Relaxed structures from a DFT study of an O vacancy near the interface of amorphous HfO2 on amorphous InGa3Zn2O8

They can include metastable forms and reference structures, such as a clean host or a free molecule. Learned potentials proposed many of the starting structures, and made any amorphous part.

A periodic cell (Ga30Hf40In10O159Zn20, charge +1, net moment 1 μB), relaxed in r2SCAN:
259
Lattice="11 0 0 0 11 0 0 0 25.96" pbc="T T T"
O 6.252 8.438 0.018
Ga 0.853 4.863 0.176
O 0.655 1.36 0.381
Ga 1.792 9.386 0.558
O 4.273 0.003 0.662
O 4.511 5.751 0.733
O 10.264 5.848 0.93
O 0.464 8.124 0.86
O 3.42 8.475 0.919
Zn 4.78 1.897 0.994
In 9.764 2.454 1.099
O 7.705 9.99 1.299
Zn 7.3 0.873 1.706
O 1.821 5.531 1.658
O 7.171 5.868 1.692
Zn 7.067 7.988 1.782
In 9.791 9.814 1.823
O 1.053 10.398 1.952
Ga 1.417 1.308 2.146
O 6.232 2.627 2.131
Zn 5.711 4.581 2.077
Ga 4.493 9.785 2.099
O 3.166 2.043 2.184
Ga 0.503 6.792 2.267
O 9.001 7.788 2.334
O 0.595 3.05 2.381
O 9.349 0.869 2.467
O 8.9 3.738 2.544
Ga 8.881 5.626 2.524
In 3.46 6.772 2.477
Zn 2.625 3.857 2.697
O 5.22 8.083 2.859
O 5.77 0.064 2.975
O 1.709 7.865 3.158
O 4.239 4.904 3.373
O 10.58 5.814 3.549
O 3.346 10.175 3.494
Zn 7.562 2.874 3.62
Zn 4.06 1.02 3.712
Ga 1.506 9.669 3.742
Ga 0.154 4.085 3.887
O 10.308 9.638 3.979
O 1.172 0.766 4.08
O 8.163 6.048 4.285
In 10.082 0.794 4.506
In 9.053 7.949 4.492
Ga 6.739 10.644 4.461
O 1.89 4.288 4.559
Ga 5.443 7.874 4.717
O 7.093 8.879 4.687
O 8.016 0.963 4.935
O 3.465 6.894 4.877
O 10.225 2.971 5.022
O 6.604 3.546 5.096
Ga 3.466 5.044 5.169
O 3.679 1.983 5.27
Ga 7.207 5.181 5.547
O 1.616 9.315 5.604
O 5.883 6.423 5.72
O 5.86 0.224 5.975
In 1.908 1.238 6.027
Ga 2.751 8.015 6.132
Zn 5.064 2.897 6.172
O 4.569 8.674 6.354
O 9.723 7.895 6.46
O 10.809 0.319 6.564
Zn 0.004 9.31 6.685
Ga 7.44 1.093 6.761
Ga 10.434 3.393 6.794
O 4.075 4.522 6.849
Ga 4.739 10.362 7.118
O 1.053 2.66 7.303
O 10.521 5.141 7.284
O 7.923 5.179 7.274
O 3.034 0.008 7.402
Zn 5.646 7.206 7.424
O 6.299 2.307 7.574
O 9.081 2.305 7.561
Ga 9.108 6.603 7.62
O 2.037 7.41 7.718
O 8.297 10.741 7.784
Ga 9.907 0.623 8.203
O 7.395 7.626 8.24
Zn 0.927 5.86 8.261
O 5.764 10.381 8.633
In 7.685 3.588 8.662
O 0.391 9.789 8.665
Ga 4.199 4.644 8.784
O 4.542 6.628 8.903
Ga 7.441 9.399 8.861
Ga 2.191 10.317 8.894
Zn 1.746 2.641 9.018
Zn 5.45 1.514 9.179
O 3.753 2.849 9.155
O 10.194 6.88 9.213
Ga 2.841 7.369 9.46
O 6.009 4.59 9.615
O 2.354 5.445 9.603
O 3.447 9.156 9.586
O 1.93 0.76 9.961
O 9.898 0.986 10.035
Ga 10.712 8.658 10.008
O 7.175 2.016 10.064
O 8.942 9.306 10.136
In 6.316 6.619 10.206
O 8.859 4.145 10.441
O 6.42 8.807 10.496
O 1.325 7.811 10.626
Ga 9.553 5.857 10.683
Ga 4.864 9.874 10.667
O 4.834 0.699 10.802
O 1.097 3.126 10.755
Ga 8.298 0.908 11.01
Zn 0.474 0.408 11.129
In 3.29 1.978 11.202
O 8.144 6.837 11.206
Ga 1.819 4.779 11.399
Zn 7.168 3.448 11.5
O 3.513 4.004 11.704
O 10.972 5.323 11.708
Ga 7.948 8.774 11.696
O 5.064 6.659 11.889
O 0.069 9.575 11.889
In 10.22 3.145 11.999
O 7.7 10.652 12.213
O 4.519 9.362 12.391
O 8.292 2.091 12.499
Ga 4.711 5.035 12.542
Ga 1.108 8.013 12.516
O 10.885 1.261 12.783
O 2.704 0.891 12.881
O 2.105 6.299 12.862
O 6.225 4.094 12.961
Zn 5.677 8.043 13.197
O 1.261 3.685 13.33
O 7.582 8.231 13.402
O 10.582 7.366 13.469
Zn 10.316 10.396 13.457
Zn 3.417 10.211 13.592
O 9.683 4.203 13.811
Hf 0.268 5.478 13.903
Hf 7.376 0.782 14.061
Hf 1.444 1.873 14.06
O 2.079 8.598 14.08
O 4.317 5.194 14.406
Zn 8.904 7.417 14.544
O 5.661 1.98 14.71
Hf 3.176 6.877 14.71
O 8.899 10.659 14.73
Hf 5.806 3.98 15.023
O 4.912 7.896 14.985
O 0.545 10.901 15.079
O 8.376 2.106 15.339
O 6.118 10.575 15.258
O 1.693 5.627 15.429
O 2.893 2.224 15.495
O 3.314 10.484 15.506
O 7.409 4.989 15.579
O 0.165 2.363 15.659
O 10.139 5.864 15.684
Hf 9.215 3.995 15.819
Hf 9.882 0.849 16.096
Hf 4.617 0.887 16.127
Hf 1.58 9.476 16.114
O 7.942 7.798 16.192
Hf 6.153 8.826 16.416
O 2.65 7.634 16.613
O 10.953 8.144 16.671
O 5.428 3.974 17.016
Hf 1.783 2.813 17.098
Hf 0.694 6.309 17.09
O 0.23 4.149 17.235
O 10.071 10.388 17.487
O 5.988 1.214 17.591
O 5.475 7.189 17.595
O 8.552 4.341 17.717
Hf 6.889 5.63 17.771
Hf 9.108 8.496 17.76
O 4.898 9.749 17.824
O 3.525 1.884 17.904
O 9.54 1.888 17.866
O 7.467 9.678 17.894
O 2.198 10 17.89
O 1.054 1.532 18.393
Hf 3.663 8.094 18.417
O 8.236 6.852 18.724
Hf 5.308 2.846 18.772
Hf 10.102 3.68 18.93
O 10.786 5.807 18.94
O 1.647 7.545 19.011
Hf 10.134 0.433 19.218
Hf 6.462 10.976 19.216
Hf 2.752 0.427 19.303
O 6.155 4.753 19.405
O 3.752 6.324 19.589
O 10.132 8.453 19.554
O 6.959 2.108 19.773
O 4.684 0.919 19.968
Hf 1.748 5.692 20.022
O 3.332 9.408 20.086
O 8.41 10.833 20.098
O 0.908 3.833 20.174
O 0.82 10.787 20.189
O 8.932 4.535 20.331
O 9.979 2.093 20.42
O 4.254 3.435 20.434
Hf 9.444 6.536 20.469
Hf 0.94 8.8 20.552
O 6.169 9.78 20.911
O 2.421 1.581 21.07
Hf 4.729 5.326 21.176
Hf 7.569 3.311 21.268
O 0.405 6.786 21.308
O 8.058 7.729 21.335
Hf 0.636 2.272 21.518
O 2.664 5.63 21.794
Hf 8.109 9.674 21.802
Hf 4.409 9.075 21.876
O 10.295 9.477 21.943
Hf 4.237 2.021 22.006
O 6.627 4.951 21.978
O 5.273 7.201 21.957
O 2.286 8.47 22.142
O 6.238 2.163 22.494
O 9.112 5.784 22.534
O 4.27 10.988 22.531
O 8.712 2.819 22.872
O 4.242 3.993 22.896
Hf 7.216 6.732 22.968
O 0.521 3.499 23.071
Hf 1.639 6.816 23.132
O 0.454 0.955 23.208
O 7.106 8.783 23.443
O 8.682 10.778 23.484
Hf 9.692 4.349 23.802
Hf 10.679 10.176 23.757
O 3.179 1.73 24.003
O 0.347 8.237 23.999
O 4.253 8.933 24.021
Hf 7.112 2.239 24.405
O 3.086 6.38 24.441
O 0.285 5.81 24.498
O 5.771 6.002 24.453
Hf 3.93 10.875 24.567
O 6.082 0.347 24.705
Hf 1.288 2.19 24.667
Hf 4.147 4.504 24.792
O 8.384 6.794 24.78
O 8.027 4.017 24.96
O 1.911 10.326 24.953
Hf 7.494 9.967 25.137
O 5.432 3.03 25.4
Hf 10.168 7.377 25.403
Hf 4.616 7.481 25.389
O 10.67 3.501 25.489
O 2.326 3.843 25.458
O 9.607 9.461 25.497
Zn 7.217 5.536 25.789
O 8.227 1.36 25.879

A periodic cell (Ga30Hf40In10O159Zn20, charge +2), relaxed in r2SCAN:
259
Lattice="11 0 0 0 11 0 0 0 25.96" pbc="T T T"
Ga 0.879 4.795 0.22
O 0.642 1.288 0.368
Ga 1.826 9.31 0.55
O 4.282 10.964 0.644
O 4.522 5.699 0.704
O 0.621 7.942 0.758
O 10.277 5.785 0.943
O 3.48 8.433 0.894
Zn 4.758 1.862 1.005
In 9.714 2.429 1.092
O 7.69 9.921 1.315
Zn 7.274 0.821 1.727
O 1.844 5.47 1.696
O 7.184 5.856 1.706
Zn 7.089 7.948 1.794
In 9.777 9.807 1.835
O 1.012 10.316 1.917
Ga 1.389 1.274 2.122
O 6.215 2.605 2.134
Zn 5.718 4.558 2.093
Ga 4.503 9.76 2.091
O 3.146 2.003 2.177
Ga 0.505 6.744 2.268
O 9.069 7.763 2.322
O 0.571 3.019 2.358
O 9.314 0.848 2.461
Ga 8.89 5.583 2.545
In 3.46 6.758 2.457
O 8.87 3.701 2.557
Zn 2.649 3.816 2.711
O 5.229 8.065 2.849
O 5.761 0.045 2.98
O 1.693 7.846 3.147
O 4.243 4.909 3.375
O 3.327 10.153 3.458
Zn 7.531 2.847 3.643
O 10.582 5.772 3.558
Zn 4.034 0.99 3.715
Ga 1.486 9.656 3.72
Ga 0.167 4.049 3.875
O 1.151 0.754 4.038
O 10.278 9.647 3.991
O 8.157 6.051 4.292
In 10.058 0.801 4.495
In 9.042 7.951 4.487
Ga 6.728 10.662 4.484
O 1.898 4.245 4.561
Ga 5.431 7.895 4.707
O 7.085 8.896 4.686
O 7.99 1.007 4.926
O 3.45 6.911 4.87
O 10.229 2.962 5.025
O 6.584 3.563 5.112
Ga 3.451 5.063 5.158
O 3.665 1.985 5.256
Ga 7.184 5.201 5.558
O 1.595 9.348 5.579
O 5.869 6.456 5.723
O 5.844 0.272 5.979
In 1.862 1.306 5.994
Ga 2.73 8.051 6.102
Zn 5.032 2.917 6.176
O 4.539 8.729 6.327
O 10.778 0.362 6.536
O 9.694 7.934 6.462
Zn 10.979 9.354 6.648
Ga 7.424 1.169 6.762
Ga 10.388 3.423 6.793
O 4.049 4.553 6.84
Ga 4.686 10.425 7.1
O 1.005 2.688 7.313
O 7.878 5.22 7.297
O 10.472 5.177 7.265
O 2.983 0.081 7.386
Zn 5.604 7.268 7.407
O 9.037 2.348 7.577
O 6.267 2.354 7.6
Ga 9.064 6.643 7.612
O 1.968 7.486 7.68
O 8.266 10.802 7.78
Ga 9.899 0.649 8.2
Zn 0.876 5.925 8.209
O 7.347 7.688 8.241
O 0.322 9.904 8.649
O 5.709 10.443 8.619
In 7.64 3.643 8.712
Ga 4.18 4.722 8.762
Ga 7.385 9.473 8.83
O 4.49 6.711 8.886
Ga 2.134 10.425 8.886
Zn 1.709 2.725 9.02
Zn 5.417 1.575 9.193
O 3.71 2.941 9.162
O 10.134 6.936 9.202
Ga 2.778 7.46 9.41
O 3.383 9.236 9.541
O 5.959 4.676 9.597
O 2.294 5.553 9.559
O 1.894 0.847 9.991
O 9.876 1.072 10.039
Ga 10.647 8.723 9.956
O 7.114 2.109 10.139
O 8.897 9.404 10.111
In 6.3 6.694 10.164
O 8.783 4.222 10.507
O 6.362 8.889 10.482
O 1.252 7.925 10.593
Ga 4.793 9.942 10.628
Ga 9.499 5.931 10.7
O 4.754 0.759 10.786
O 1.065 3.252 10.754
Ga 8.28 0.993 11.001
Zn 0.433 0.504 11.147
In 3.264 2.111 11.198
O 8.113 6.948 11.212
Ga 1.775 4.952 11.331
Ga 7.892 8.883 11.648
Zn 7.172 3.489 11.662
O 3.423 4.139 11.701
O 10.944 5.439 11.701
O 5.127 6.669 11.893
O 0.017 9.679 11.918
In 10.25 3.227 12.001
O 7.652 10.753 12.207
O 4.376 9.384 12.336
O 8.378 2.125 12.534
Ga 4.724 5.058 12.534
Ga 1.049 8.123 12.494
O 2.024 6.436 12.808
O 0.016 1.397 12.855
O 2.816 1.139 12.98
O 5.993 3.862 13.076
Zn 5.607 8.122 13.133
O 1.117 3.767 13.413
O 7.485 8.41 13.359
O 10.56 7.46 13.547
Zn 3.382 10.36 13.541
Zn 10.425 10.583 13.498
O 9.452 4.452 13.648
Hf 0.187 5.537 13.924
Hf 7.466 0.794 14.072
O 2.019 8.755 14.053
Hf 1.557 2.033 14.201
O 4.159 5.29 14.326
Zn 8.935 7.862 14.412
Hf 3.122 7.002 14.605
O 9.01 10.733 14.784
O 5.774 1.838 14.86
O 4.901 7.936 14.938
O 0.617 0.125 15.137
Hf 5.197 3.77 15.139
O 8.539 2.183 15.313
O 1.671 5.787 15.344
O 6.279 10.446 15.261
O 3.176 2.729 15.442
Hf 8.698 4.213 15.518
O 3.238 10.682 15.459
O 6.889 4.978 15.604
O 10.265 5.528 15.854
O 0.463 2.547 16.012
O 8.06 7.797 16.098
Hf 1.577 9.565 16.104
Hf 9.996 1.01 16.168
Hf 4.855 0.574 16.261
Hf 6.211 8.679 16.349
O 2.665 7.726 16.553
O 10.963 8.174 16.593
Hf 0.782 6.391 17.048
O 5.234 3.858 17.149
Hf 2.105 2.868 17.219
O 8.525 4.257 17.547
O 10.066 10.425 17.484
O 5.487 7.137 17.576
O 4.863 9.735 17.561
O 6.164 1.132 17.702
Hf 9.116 8.477 17.743
Hf 6.803 5.528 17.799
O 3.629 1.652 17.853
O 2.008 4.715 17.909
O 2.186 10.005 17.896
O 9.572 1.862 17.954
O 7.431 9.55 17.963
Hf 3.673 8.065 18.374
O 1.145 1.648 18.547
O 8.216 6.78 18.637
O 10.742 5.62 18.715
Hf 5.358 2.723 18.864
Hf 10.018 3.627 18.921
O 1.647 7.452 18.919
Hf 10.196 0.4 19.267
Hf 6.578 10.924 19.325
Hf 2.753 0.388 19.353
O 6.118 4.669 19.434
O 10.154 8.326 19.5
O 3.794 6.331 19.578
O 7.023 2.019 19.884
Hf 1.778 5.564 19.891
O 4.721 0.855 20
O 3.415 9.341 20.03
O 8.495 10.73 20.129
O 8.807 4.45 20.173
O 0.857 10.674 20.174
O 0.731 3.847 20.26
O 4.192 3.359 20.413
Hf 9.442 6.434 20.376
O 9.916 2.046 20.492
Hf 0.942 8.682 20.533
O 6.234 9.713 20.988
O 2.397 1.549 21.112
Hf 4.731 5.255 21.152
O 0.405 6.676 21.19
O 8.108 7.615 21.3
Hf 7.648 3.202 21.381
Hf 0.608 2.28 21.56
O 2.655 5.508 21.704
Hf 8.19 9.552 21.844
Hf 4.426 8.985 21.866
O 10.352 9.39 21.919
Hf 4.223 1.959 22.034
O 6.623 4.834 21.979
O 5.321 7.116 21.953
O 2.314 8.336 22.078
O 9.127 5.567 22.371
O 6.24 2.098 22.524
O 4.229 10.907 22.505
O 4.243 3.931 22.888
Hf 7.265 6.592 22.921
O 8.715 2.756 23.015
O 0.496 3.465 23.127
Hf 1.652 6.669 23.073
O 0.464 0.895 23.215
O 7.284 8.616 23.495
O 8.751 10.68 23.493
Hf 10.746 10.093 23.759
Hf 9.641 4.377 23.927
O 0.35 8.123 23.93
O 3.182 1.662 24.008
O 4.306 8.865 23.993
Hf 7.103 2.148 24.449
O 5.832 5.92 24.446
O 3.138 6.319 24.361
O 0.339 5.731 24.512
Hf 3.934 10.803 24.55
O 6.086 0.234 24.658
Hf 1.278 2.149 24.672
O 8.563 6.396 24.656
Hf 4.157 4.438 24.79
O 1.913 10.222 24.922
O 8.042 3.853 25.141
Hf 7.532 9.915 25.154
O 5.416 2.946 25.397
Hf 10.222 7.307 25.396
Hf 4.669 7.41 25.361
O 10.689 3.447 25.524
O 2.347 3.785 25.474
O 9.651 9.353 25.519
Zn 7.217 5.446 25.817
O 8.209 1.192 25.881
O 6.335 8.326 25.937

A periodic cell (Ga30Hf40In10O159Zn20), relaxed in r2SCAN:
259
Lattice="11 0 0 0 11 0 0 0 25.96" pbc="T T T"
Ga 0.874 4.784 0.232
O 0.657 1.288 0.348
Ga 1.834 9.305 0.544
O 4.278 10.964 0.622
O 4.523 5.688 0.666
O 0.66 7.907 0.714
O 10.28 5.773 0.926
O 3.49 8.433 0.875
Zn 4.769 1.859 1.015
In 9.711 2.436 1.093
O 7.69 9.926 1.298
Zn 7.286 0.826 1.737
O 1.852 5.472 1.688
O 7.179 5.864 1.697
Zn 7.092 7.956 1.801
In 9.777 9.815 1.839
O 1.008 10.312 1.888
Ga 1.39 1.278 2.116
O 6.235 2.6 2.111
Zn 5.75 4.548 2.141
Ga 4.508 9.764 2.085
O 3.147 2.008 2.158
O 0.566 3.033 2.33
Ga 0.506 6.746 2.259
O 9.088 7.763 2.287
O 9.311 0.855 2.448
O 8.852 3.707 2.537
Ga 8.885 5.584 2.547
In 3.46 6.765 2.476
Zn 2.669 3.817 2.712
O 5.235 8.067 2.832
O 5.753 0.045 2.968
O 1.687 7.86 3.124
O 4.252 4.918 3.363
O 3.314 10.155 3.432
O 10.583 5.773 3.543
Zn 4.025 0.984 3.716
Zn 7.554 2.814 3.659
Ga 1.473 9.665 3.717
Ga 0.177 4.051 3.872
O 1.155 0.761 4.011
O 10.298 9.649 3.974
O 8.15 6.066 4.274
In 10.062 0.805 4.505
O 1.91 4.253 4.54
In 9.055 7.958 4.485
Ga 6.729 10.673 4.479
Ga 5.443 7.912 4.703
O 7.098 8.903 4.653
O 7.984 1.032 4.912
O 3.435 6.912 4.859
O 10.217 2.974 5.01
O 6.555 3.587 5.068
O 3.669 1.996 5.242
Ga 3.462 5.066 5.166
Ga 7.179 5.207 5.545
O 1.599 9.353 5.574
O 5.861 6.462 5.713
O 5.857 0.263 5.989
In 1.87 1.308 6
Ga 2.733 8.054 6.107
Zn 5.039 2.919 6.17
O 4.545 8.73 6.326
O 10.79 0.378 6.539
O 9.691 7.953 6.464
Zn 10.984 9.368 6.655
Ga 7.436 1.17 6.769
Ga 10.39 3.432 6.786
O 4.053 4.551 6.85
Ga 4.694 10.422 7.112
O 10.47 5.202 7.22
O 1.028 2.738 7.294
O 7.86 5.226 7.288
O 2.993 0.089 7.401
Zn 5.609 7.268 7.409
O 6.27 2.36 7.597
O 9.049 2.356 7.587
Ga 9.068 6.639 7.598
O 1.973 7.491 7.691
O 8.277 10.809 7.799
Ga 9.911 0.66 8.222
Zn 0.894 5.907 8.174
O 7.347 7.69 8.261
O 5.708 10.445 8.645
In 7.642 3.649 8.708
O 0.319 9.911 8.657
Ga 4.183 4.709 8.772
Ga 7.393 9.477 8.847
O 4.5 6.699 8.897
Ga 2.136 10.422 8.893
Zn 1.699 2.706 9.018
Zn 5.411 1.564 9.193
O 3.71 2.925 9.175
O 10.136 6.919 9.199
Ga 2.785 7.454 9.42
O 2.292 5.547 9.56
O 3.385 9.233 9.563
O 5.96 4.653 9.661
Ga 10.645 8.693 9.927
O 1.896 0.839 10.016
O 9.872 1.092 10.082
O 7.111 2.098 10.134
O 8.91 9.402 10.139
In 6.312 6.692 10.169
O 8.784 4.215 10.527
O 6.368 8.888 10.514
O 1.247 7.928 10.611
Ga 4.797 9.943 10.637
Ga 9.502 5.929 10.696
O 4.778 0.76 10.826
O 1.055 3.241 10.76
Ga 8.259 0.979 11.013
Zn 0.425 0.491 11.166
In 3.268 2.102 11.198
O 8.123 6.942 11.247
Ga 1.765 4.94 11.313
Zn 7.118 3.487 11.626
O 3.408 4.135 11.72
O 10.95 5.442 11.714
Ga 7.903 8.869 11.67
O 5.127 6.672 11.905
In 10.22 3.214 11.968
O 0.04 9.698 11.978
O 7.665 10.739 12.242
O 4.362 9.382 12.35
Ga 4.715 5.06 12.528
Ga 1.044 8.133 12.504
O 8.322 2.126 12.556
O 2.025 6.453 12.832
O 10.991 1.417 12.892
O 2.807 1.145 12.999
O 5.983 3.867 13.092
Zn 5.598 8.126 13.133
O 1.145 3.779 13.425
O 7.473 8.407 13.389
Zn 3.368 10.368 13.541
Zn 10.402 10.59 13.52
O 10.568 7.458 13.577
O 9.468 4.438 13.656
Hf 0.197 5.532 13.917
Hf 7.466 0.812 14.07
O 2.015 8.76 14.088
Hf 1.54 2.045 14.197
O 4.154 5.29 14.335
Zn 8.93 7.84 14.409
Hf 3.117 7.001 14.608
O 8.999 10.748 14.812
O 5.768 1.839 14.861
O 4.898 7.933 14.951
Hf 5.199 3.777 15.13
O 0.615 0.132 15.17
O 8.537 2.196 15.33
O 6.267 10.449 15.274
O 1.673 5.782 15.354
O 3.182 2.722 15.46
Hf 8.702 4.221 15.512
O 3.241 10.678 15.472
O 6.89 4.986 15.606
O 10.265 5.534 15.86
O 0.453 2.565 16.023
O 8.056 7.791 16.108
Hf 1.578 9.566 16.101
Hf 9.991 1.017 16.177
Hf 4.851 0.584 16.256
Hf 6.209 8.682 16.344
O 2.663 7.718 16.566
O 10.962 8.178 16.605
Hf 0.782 6.393 17.047
Hf 2.102 2.867 17.219
O 5.247 3.858 17.15
O 8.526 4.259 17.547
O 10.056 10.426 17.495
O 5.488 7.137 17.583
O 4.868 9.732 17.577
O 6.162 1.132 17.701
Hf 9.116 8.476 17.743
Hf 6.802 5.528 17.796
O 3.627 1.655 17.864
O 2.012 4.714 17.911
O 2.193 9.996 17.902
O 9.562 1.86 17.966
O 7.432 9.55 17.967
Hf 3.674 8.067 18.374
O 1.141 1.634 18.542
O 8.218 6.777 18.638
O 10.744 5.619 18.714
Hf 5.359 2.723 18.862
Hf 10.018 3.627 18.916
O 1.646 7.451 18.925
Hf 10.197 0.397 19.272
Hf 6.574 10.92 19.322
Hf 2.755 0.383 19.352
O 6.12 4.669 19.434
O 10.155 8.325 19.5
O 3.791 6.327 19.579
O 7.025 2.018 19.877
Hf 1.779 5.563 19.888
O 4.724 0.851 19.998
O 3.412 9.339 20.035
O 8.492 10.732 20.128
O 0.733 3.841 20.248
O 8.808 4.447 20.168
O 0.86 10.672 20.178
O 4.194 3.357 20.411
Hf 9.443 6.431 20.375
O 9.914 2.045 20.493
Hf 0.945 8.678 20.536
O 6.235 9.711 20.987
O 2.399 1.553 21.104
Hf 4.73 5.251 21.158
O 0.405 6.671 21.185
O 8.108 7.614 21.291
Hf 7.649 3.201 21.377
Hf 0.608 2.278 21.557
O 2.65 5.499 21.701
Hf 8.195 9.549 21.842
O 5.324 7.114 21.942
Hf 4.426 8.981 21.869
O 10.357 9.388 21.911
Hf 4.222 1.961 22.038
O 6.626 4.831 21.974
O 2.314 8.329 22.077
O 9.129 5.566 22.359
O 6.241 2.092 22.508
O 4.223 10.905 22.493
O 4.249 3.934 22.886
Hf 7.27 6.59 22.921
O 8.713 2.76 23.009
O 0.494 3.47 23.111
Hf 1.648 6.657 23.077
O 0.462 0.895 23.203
O 7.298 8.611 23.488
O 8.759 10.679 23.479
Hf 10.755 10.085 23.76
Hf 9.635 4.383 23.932
O 0.338 8.11 23.912
O 3.179 1.657 23.992
O 4.312 8.862 23.983
O 3.146 6.325 24.342
Hf 7.1 2.14 24.442
O 5.843 5.921 24.426
O 0.335 5.723 24.502
Hf 3.928 10.797 24.545
O 6.082 0.224 24.629
O 8.569 6.372 24.645
Hf 1.277 2.154 24.662
Hf 4.162 4.441 24.803
O 1.905 10.204 24.898
O 8.038 3.844 25.139
Hf 7.537 9.925 25.153
O 5.413 2.934 25.372
Hf 10.221 7.304 25.399
Hf 4.676 7.408 25.367
O 10.685 3.438 25.508
O 2.343 3.789 25.454
O 9.657 9.347 25.498
O 8.21 1.169 25.847
Zn 7.208 5.436 25.819
O 6.347 8.324 25.918
